Relaxed crystal structures

Cd3O2S (Cc), relaxed in HSE06:
{"group": "Cc", "cell": {"a": 6.498, "b": 11.377, "c": 6.457, "beta": 108.72}, "sites": [["Cd", "4a", 0, 0.0801, 0], ["Cd", "4a", 0.0535, 0.2279, 0.505], ["Cd", "4a", 0.0557, 0.3956, 0.0405], ["O", "4a", 0.4103, 0.2586, 0.641], ["O", "4a", 0.4091, 0.4179, 0.1381], ["S", "4a", 0.41, 0.0893, 0.1321]]}

CdGeAs2 (I-42d), relaxed in HSE06:
{"group": "I-42d", "cell": {"a": 5.984, "c": 11.31}, "sites": [["Cd", "4a", 0, 0, 0], ["Ge", "4b", 0, 0, 0.5], ["As", "8d", 0.2793, 0.25, 0.125]]}

Cd4SeS3 (I-42m), relaxed in HSE06:
{"group": "I-42m", "cell": {"a": 5.951, "c": 11.894}, "sites": [["Se", "2a", 0, 0, 0], ["S", "2b", 0, 0, 0.5], ["S", "4d", 0, 0.5, 0.25], ["Cd", "8i", 0.2573, 0.2573, 0.128]]}

Cd4SeS3 (P-43m), relaxed in HSE06:
{"group": "P-43m", "cell": {"a": 5.946}, "sites": [["Se", "1a", 0, 0, 0], ["S", "3c", 0, 0.5, 0.5], ["Cd", "4e", 0.2558, 0.2558, 0.2558]]}

Cd4SeS3 (Pmn21), relaxed in HSE06:
{"group": "Pmn2_1", "cell": {"a": 8.422, "b": 7.294, "c": 6.85}, "sites": [["Se", "2a", 0, 0.8345, 0.5], ["S", "2a", 0, 0.1707, -0.0006], ["S", "4b", 0.2507, 0.3339, 0.4989], ["Cd", "2a", 0, 0.837, 0.8885], ["Cd", "2a", 0, 0.1776, 0.3721], ["Cd", "4b", 0.2438, 0.3379, 0.8715]]}

Cd4SeS3 (Pm-3m), relaxed in HSE06:
{"group": "Pm-3m", "cell": {"a": 5.515}, "sites": [["Se", "1a", 0, 0, 0], ["S", "3c", 0, 0.5, 0.5], ["Cd", "1b", 0.5, 0.5, 0.5], ["Cd", "3d", 0.5, 0, 0]]}
